Relaxed surfaces of RuGa (Pm-3m)

Miller indices refer to the conventional cell with roughly a = 3.0 Å. A slab's termination, or an adsorbate's site, needn't be the most stable one. Unless it was free, the lattice is the bulk crystal's, which may come from another functional.

A (110) slab (7 Ga and 7 Ru atoms), relaxed in r2SCAN:
14
Lattice="2.9985 0 0 0 4.2405 0 0 0 27.1414" pbc="T T F"
Ga 1.499 0 7.154
Ru 0 2.12 7.277
Ru 0 0 9.348
Ga 1.499 2.12 9.334
Ga 1.499 0 11.45
Ru 0 2.12 11.441
Ru 0 0 13.571
Ga 1.499 2.12 13.571
Ga 1.499 0 15.692
Ru 0 2.12 15.701
Ru 0 0 17.793
Ga 1.499 2.12 17.808
Ru 0 2.12 19.864
Ga 1.499 0 19.988

A (310) slab (15 Ga and 15 Ru atoms), relaxed in r2SCAN:
30
Lattice="2.9985 0 0 0 9.482 0 0 0 27.6948" pbc="T T F"
Ru 0 3.674 7.421
Ga 1.499 8.8 7.377
Ga 1.499 5.629 8.096
Ru 0 1.119 8.2
Ru 0 7.537 8.949
Ga 1.499 2.893 9.271
Ga 1.499 9.466 10.03
Ru 0 4.8 10.091
Ga 1.499 6.689 10.955
Ru 0 1.856 11.061
Ru 0 8.541 11.929
Ga 1.499 3.796 11.964
Ga 1.499 0.924 12.946
Ru 0 5.711 12.866
Ru 0 2.845 13.847
Ga 1.499 7.586 13.847
Ga 1.499 4.765 14.749
Ru 0 9.46 14.829
Ga 1.499 1.893 15.731
Ru 0 6.63 15.766
Ru 0 3.833 16.634
Ga 1.499 8.482 16.74
Ru 0 0.89 17.604
Ga 1.499 5.705 17.665
Ga 1.499 2.796 18.424
Ru 0 7.634 18.746
Ru 0 4.571 19.495
Ga 1.499 0.06 19.599
Ru 0 2.015 20.273
Ga 1.499 6.372 20.318

A (320) slab (30 Ga and 30 Ru atoms), relaxed in r2SCAN:
60
Lattice="5.9969 0 0 0 10.8111 0 0 0 26.8944" pbc="T T F"
Ga 1.499 10.766 7.41
Ru 3.163 1.806 7.812
Ru 5.832 1.806 7.812
Ga 1.499 3.771 7.961
Ga 4.498 3.977 7.983
Ru 0.05 5.862 8.554
Ru 2.949 5.862 8.554
Ga 4.498 7.916 8.738
Ga 1.499 7.973 8.782
Ru 3.032 9.965 9.245
Ru 5.964 9.965 9.245
Ga 4.498 1.179 9.81
Ga 1.499 1.25 9.768
Ru 3.01 3.32 10.122
Ru 5.985 3.32 10.122
Ga 1.499 5.384 10.582
Ga 4.498 5.414 10.554
Ru 0.002 7.498 10.93
Ru 2.997 7.498 10.93
Ga 1.499 9.556 11.312
Ga 4.498 9.547 11.365
Ru 0.014 0.817 11.827
Ru 2.984 0.817 11.827
Ga 1.499 2.923 12.179
Ga 4.498 2.902 12.191
Ru 3.01 4.986 12.63
Ru 5.986 4.986 12.63
Ga 1.499 7.078 12.993
Ga 4.498 7.086 12.987
Ru 0 9.148 13.447
Ru 2.998 9.148 13.447
Ga 1.499 0.399 13.908
Ga 4.498 0.406 13.901
Ru 0.011 2.499 14.265
Ru 2.987 2.499 14.265
Ga 1.499 4.583 14.703
Ga 4.498 4.561 14.715
Ru 3.012 6.667 15.067
Ru 5.983 6.667 15.067
Ga 1.499 8.748 15.529
Ga 4.498 8.74 15.582
Ru 3 10.798 15.964
Ru 5.995 10.798 15.964
Ga 1.499 2.071 16.341
Ga 4.498 2.1 16.312
Ru 0.012 4.164 16.772
Ru 2.987 4.164 16.772
Ga 4.498 6.235 17.127
Ga 1.499 6.306 17.084
Ru 0.033 8.331 17.65
Ru 2.965 8.331 17.65
Ga 4.498 10.323 18.112
Ga 1.499 10.38 18.157
Ru 3.048 1.623 18.341
Ru 5.947 1.623 18.341
Ga 1.499 3.507 18.911
Ga 4.498 3.714 18.933
Ru 0.164 5.679 19.082
Ru 2.834 5.679 19.082
Ga 4.498 7.529 19.485

A (320) slab (30 Ga and 30 Ru atoms), relaxed in r2SCAN:
60
Lattice="2.9985 0 0 0 21.6223 0 0 0 26.8944" pbc="T T F"
Ru 0 21.596 7.519
Ga 1.499 2.071 7.649
Ga 1.499 13.256 7.726
Ru 0 4.113 8.106
Ru 0 15.193 8.182
Ga 1.499 6.195 8.361
Ga 1.499 17.26 8.405
Ru 0 8.229 8.881
Ru 0 19.267 8.883
Ga 1.499 10.324 9.123
Ga 1.499 21.249 9.493
Ru 0 12.4 9.562
Ru 0 1.682 9.786
Ga 1.499 3.76 10.141
Ga 1.499 14.546 10.162
Ru 0 5.813 10.547
Ru 0 16.663 10.559
Ga 1.499 7.9 10.912
Ga 1.499 18.712 10.97
Ru 0 10.001 11.269
Ru 0 20.768 11.501
Ga 1.499 12.06 11.696
Ga 1.499 1.244 11.851
Ru 0 3.329 12.205
Ru 0 14.137 12.2
Ga 1.499 5.41 12.6
Ga 1.499 16.229 12.618
Ru 0 7.49 12.981
Ru 0 18.294 13.085
Ga 1.499 9.584 13.325
Ga 1.499 20.355 13.57
Ru 0 11.645 13.809
Ru 0 0.827 13.913
Ga 1.499 2.906 14.295
Ga 1.499 13.709 14.277
Ru 0 4.988 14.689
Ru 0 15.801 14.694
Ga 1.499 7.072 15.044
Ga 1.499 17.878 15.198
Ru 0 9.171 15.393
Ru 0 19.938 15.625
Ga 1.499 11.226 15.925
Ga 1.499 0.417 15.982
Ru 0 2.503 16.348
Ru 0 13.275 16.335
Ga 1.499 15.393 16.732
Ga 1.499 4.556 16.754
Ru 0 6.634 17.109
Ru 0 17.539 17.333
Ga 1.499 8.69 17.401
Ga 1.499 19.614 17.771
Ru 0 0.087 18.013
Ru 0 10.671 18.012
Ga 1.499 2.121 18.533
Ga 1.499 12.678 18.49
Ru 0 14.745 18.713
Ru 0 4.204 18.788
Ga 1.499 6.246 19.245
Ga 1.499 16.683 19.169
Ru 0 8.343 19.375

A (211) slab (26 Ga and 26 Ru atoms), relaxed in r2SCAN:
52
Lattice="5.1935 0 0 0 8.481 0 0 0 30.3336" pbc="T T F"
Ga 0.83 8.48 7.299
Ru 3.447 8.48 7.446
Ga 4.383 2.164 8.406
Ga 4.379 6.319 8.41
Ru 1.766 2.053 8.505
Ru 1.764 6.429 8.513
Ga 2.656 4.239 9.519
Ru 0.095 4.243 9.569
Ga 2.585 0.002 9.767
Ru 5.173 0 9.75
Ga 0.866 2.121 10.891
Ru 3.469 2.14 10.883
Ru 3.46 6.341 10.886
Ga 0.856 6.363 10.904
Ru 1.711 -0.001 12.147
Ru 1.758 4.243 12.067
Ga 4.358 4.243 12.055
Ga 4.304 8.479 12.136
Ga 2.602 2.13 13.326
Ru 5.191 2.126 13.314
Ga 2.591 6.352 13.341
Ru 5.184 6.356 13.337
Ga 0.873 4.242 14.532
Ru 3.463 4.243 14.532
Ga 0.854 8.479 14.58
Ru 3.455 8.479 14.565
Ru 1.739 2.122 15.768
Ga 4.339 2.122 15.754
Ru 1.73 6.359 15.802
Ga 4.32 6.359 15.802
Ru 0.01 4.245 16.996
Ga 2.603 4.249 16.993
Ru 0.002 8.475 17.02
Ga 2.592 8.472 17.007
Ga 0.889 2.122 18.197
Ru 3.482 2.121 18.186
Ga 0.835 6.358 18.278
Ru 3.436 6.359 18.267
Ga 4.328 -0.001 19.443
Ga 4.338 4.239 19.429
Ru 1.733 4.26 19.447
Ru 1.724 8.461 19.45
Ru 0.021 2.121 20.583
Ga 2.609 2.118 20.566
Ga 2.537 6.362 20.815
Ru 5.098 6.358 20.764
Ru 3.427 0.067 21.829
Ru 3.43 4.172 21.82
Ga 0.815 4.283 21.923
Ga 0.811 8.438 21.927
Ru 1.747 2.121 22.888
Ga 4.363 2.121 23.035

A (320) slab (15 Ga and 15 Ru atoms), relaxed in r2SCAN with the first 12 atoms held:
30
Lattice="2.9985 0 0 0 10.8111 0 0 0 26.4786" pbc="T T F"
Ga 1.499 7.9 10.952
Ru 0 9.98 11.368
Ga 1.499 1.247 11.784
Ru 0 3.327 12.2
Ga 1.499 5.406 12.616
Ru 0 7.485 13.031
Ga 1.499 9.564 13.447
Ru 0 0.832 13.863
Ga 1.499 2.911 14.279
Ru 0 4.99 14.695
Ga 1.499 7.069 15.11
Ru 0 9.148 15.526
Ru 0 0.109 7.422
Ga 1.499 2.178 7.6
Ru 0 4.207 8.128
Ga 1.499 6.314 8.412
Ru 0 8.363 8.863
Ga 1.499 10.391 9.34
Ru 0 1.675 9.723
Ga 1.499 3.756 10.14
Ru 0 5.836 10.55
Ga 1.499 0.419 15.926
Ru 0 2.498 16.316
Ga 1.499 4.577 16.735
Ru 0 6.721 17.253
Ga 1.499 8.758 17.686
Ru 0 10.807 17.944
Ga 1.499 1.969 18.498
Ru 0 4.002 18.74
Ga 1.499 5.948 19.133
